Relaxed structures from a DFT study of Co at the (11-21)[1-100] symmetric tilt grain boundary in hcp Ru

They can include metastable forms and reference structures, such as a clean host or a free molecule. Learned potentials proposed many of the starting structures, and made any amorphous part.

A bicrystal and its third vector (CoRu159, net moment 1.9 μB), relaxed in r2SCAN:
160
Lattice="9.3673 0 0.0055 -4.6836 8.9433 -0.007 0.0153 -0.0123 25.8706" pbc="T T T"
Ru 1.091 0.303 0.694
Ru 5.774 0.302 0.694
Ru -1.253 4.773 0.695
Ru 3.428 4.774 0.697
Ru 0.165 2.708 1.372
Ru 4.847 2.709 1.371
Ru -2.178 7.18 1.371
Ru 2.507 7.181 1.371
Ru 5.694 5.173 1.949
Ru 3.353 0.7 1.952
Ru 8.036 0.7 1.952
Ru 1.011 5.173 1.95
Ru 2.495 3.131 2.601
Ru 7.179 3.132 2.6
Ru 0.154 7.602 2.6
Ru 4.837 7.603 2.6
Ru 0.991 1.088 3.256
Ru 5.674 1.088 3.256
Ru -1.351 5.559 3.255
Ru 3.332 5.559 3.254
Ru 0.197 3.543 3.89
Ru 4.881 3.545 3.888
Ru -2.144 8.016 3.889
Ru 2.538 8.016 3.889
Ru 3.317 1.517 4.538
Ru 8.001 1.517 4.535
Ru 0.975 5.99 4.537
Ru 5.66 5.991 4.537
Ru 2.535 3.96 5.188
Ru 7.222 3.957 5.191
Ru 0.194 8.429 5.19
Ru 4.877 8.431 5.19
Ru 0.977 1.928 5.837
Ru 5.66 1.929 5.836
Ru -1.365 6.4 5.837
Ru 3.318 6.402 5.836
Ru 0.191 4.368 6.478
Ru 4.873 4.366 6.475
Ru -2.151 8.839 6.471
Ru 2.534 8.841 6.473
Ru 3.321 2.333 7.109
Ru 8.004 2.335 7.127
Ru 0.979 6.802 7.114
Ru 5.664 6.803 7.111
Ru 0.194 0.299 7.755
Ru 4.876 0.292 7.754
Ru -2.151 4.772 7.752
Ru 2.536 4.772 7.755
Ru 0.976 2.743 8.4
Ru 5.659 2.739 8.394
Ru -1.368 7.206 8.407
Ru 3.318 7.211 8.403
Ru 4.878 5.187 9.044
Ru 2.538 0.71 9.057
Ru 7.219 0.711 9.054
Ru 0.194 5.175 9.054
Ru -1.367 3.157 9.698
Ru 3.324 3.158 9.709
Ru -3.707 7.634 9.698
Ru 0.974 7.62 9.705
Ru 0.181 1.14 10.332
Ru 4.858 1.133 10.327
Ru 2.524 5.617 10.336
Ru -2.161 5.603 10.357
Ru 1.009 3.571 10.986
Ru 5.674 3.558 10.957
Ru -1.321 8.026 10.995
Ru 3.365 8.041 10.995
Ru 2.51 1.53 11.631
Ru 0.154 5.987 11.64
Ru 4.858 5.988 11.633
Ru 7.189 1.559 11.653
Co -1.287 3.979 12.204
Ru 3.349 3.993 12.209
Ru -3.665 8.476 12.218
Ru 1.021 8.472 12.208
Ru 0.052 1.947 12.893
Ru 4.771 1.923 12.884
Ru -2.25 6.403 12.886
Ru 2.417 6.397 12.906
Ru 5.987 4.142 13.579
Ru -1.056 8.626 13.639
Ru 3.625 8.61 13.64
Ru 1.306 4.146 13.654
Ru 2.195 1.732 14.296
Ru 6.897 1.74 14.294
Ru -0.131 6.208 14.286
Ru 4.554 6.203 14.291
Ru -0.981 3.747 14.858
Ru 3.711 3.741 14.864
Ru -3.329 8.21 14.882
Ru 1.354 8.217 14.885
Ru -0.129 1.317 15.526
Ru 4.551 1.316 15.533
Ru -2.469 5.778 15.525
Ru 2.218 5.785 15.537
Ru 1.387 3.353 16.186
Ru 6.068 3.353 16.172
Ru -0.962 7.824 16.18
Ru 3.725 7.828 16.186
Ru 2.174 0.9 16.818
Ru 6.855 0.9 16.817
Ru -0.166 5.372 16.813
Ru 4.519 5.368 16.812
Ru -0.946 2.931 17.451
Ru 3.74 2.928 17.465
Ru -3.289 7.397 17.465
Ru 1.394 7.397 17.466
Ru -0.166 0.485 18.118
Ru 4.518 0.485 18.117
Ru -2.507 4.957 18.112
Ru 2.178 4.956 18.119
Ru 1.395 2.515 18.764
Ru 6.079 2.516 18.759
Ru -0.948 6.986 18.764
Ru 3.737 6.986 18.765
Ru 2.179 0.076 19.404
Ru 6.863 0.078 19.403
Ru -0.162 4.547 19.402
Ru 4.522 4.548 19.405
Ru -0.95 2.112 20.04
Ru 3.734 2.112 20.039
Ru -3.291 6.582 20.039
Ru 1.392 6.584 20.04
Ru 2.177 4.146 20.681
Ru 6.862 4.145 20.679
Ru -0.165 8.616 20.681
Ru 4.52 8.616 20.68
Ru 1.395 1.704 21.327
Ru 6.078 1.704 21.326
Ru -0.947 6.175 21.327
Ru 3.736 6.175 21.328
Ru -0.166 3.735 21.98
Ru 4.517 3.734 21.98
Ru -2.508 8.205 21.98
Ru 2.175 8.206 21.98
Ru 3.739 1.289 22.629
Ru 8.424 1.289 22.627
Ru 1.398 5.76 22.629
Ru 6.081 5.76 22.628
Ru 2.19 3.304 23.263
Ru 6.874 3.304 23.261
Ru -0.151 7.775 23.263
Ru 4.532 7.776 23.263
Ru 1.354 0.875 23.917
Ru 6.037 0.875 23.916
Ru -0.988 5.346 23.916
Ru 3.696 5.347 23.916
Ru -0.13 2.918 24.568
Ru 4.554 2.918 24.568
Ru -2.471 7.389 24.567
Ru 2.212 7.389 24.567
Ru 3.707 0.454 25.148
Ru 8.389 0.454 25.149
Ru 1.365 4.926 25.147
Ru 6.05 4.926 25.146
Ru 2.271 2.529 25.819
Ru 6.953 2.529 25.818
Ru -0.072 7 25.818
Ru 4.614 6.999 25.82

A bicrystal and its third vector (CoRu79, net moment 2 μB), relaxed in r2SCAN:
80
Lattice="7.0255 -4.4716 0.0121 2.3418 4.4716 -0.0009 0.0312 -0.0213 25.8523" pbc="T T T"
Ru 1.086 0.305 0.7
Ru 5.772 0.304 0.698
Ru 7.189 -1.76 1.383
Ru 4.847 2.712 1.37
Ru 3.352 0.705 1.951
Ru 8.036 0.703 1.953
Ru 4.837 -1.337 2.602
Ru 2.496 3.134 2.602
Ru 0.99 1.091 3.258
Ru 5.673 1.091 3.258
Ru 2.54 -0.921 3.889
Ru 7.221 -0.924 3.903
Ru 5.658 -2.95 4.539
Ru 3.317 1.522 4.54
Ru 4.88 -0.511 5.195
Ru 2.534 3.964 5.191
Ru 5.66 1.931 5.839
Ru 8.002 -2.539 5.851
Ru 2.531 -0.102 6.477
Ru 7.218 -0.097 6.481
Ru 5.661 -2.134 7.13
Ru 3.322 2.336 7.108
Ru 0.195 0.304 7.757
Ru 4.872 0.298 7.754
Ru 3.315 -1.734 8.405
Ru 8.002 -1.725 8.416
Ru 2.539 0.717 9.049
Ru 7.219 0.71 9.057
Ru 5.661 -1.314 9.716
Ru 3.327 3.165 9.707
Ru 7.207 -3.323 10.343
Ru 4.862 1.127 10.353
Ru 3.333 -0.928 10.967
Ru 8.041 -0.893 11.005
Ru 4.854 -2.914 11.646
Ru 2.527 1.523 11.622
Ru 1.019 -0.457 12.206
Co 5.771 -0.473 12.213
Ru 7.077 -2.523 12.917
Ru 4.763 1.941 12.887
Ru 3.689 -0.341 13.575
Ru 8.367 -0.348 13.666
Ru 4.59 -2.753 14.263
Ru 2.24 1.707 14.269
Ru 1.401 -0.753 14.854
Ru 6.073 -0.743 14.86
Ru 6.928 -3.174 15.532
Ru 4.582 1.288 15.512
Ru 3.761 -1.142 16.154
Ru 8.449 -1.141 16.184
Ru 2.211 0.875 16.796
Ru 6.891 0.878 16.796
Ru 3.773 2.905 17.448
Ru 6.113 -1.562 17.451
Ru 6.894 -4.007 18.116
Ru 4.551 0.463 18.096
Ru 3.77 -1.977 18.743
Ru 1.429 2.494 18.748
Ru 2.214 0.055 19.387
Ru 6.897 0.056 19.385
Ru 6.109 -2.38 20.035
Ru 3.767 2.091 20.02
Ru 4.553 -0.348 20.663
Ru 2.211 4.124 20.663
Ru 1.428 1.683 21.31
Ru 6.111 1.683 21.309
Ru 2.208 -0.759 21.963
Ru 6.892 -0.757 21.975
Ru 6.115 -3.203 22.611
Ru 3.772 1.269 22.612
Ru 4.565 -1.189 23.245
Ru 2.223 3.283 23.246
Ru 1.387 0.855 23.9
Ru 6.07 0.855 23.899
Ru 4.585 2.895 24.549
Ru 6.926 -1.576 24.561
Ru 3.739 0.432 25.129
Ru 8.422 0.433 25.13
Ru 4.631 -1.953 25.804
Ru 2.29 2.517 25.804
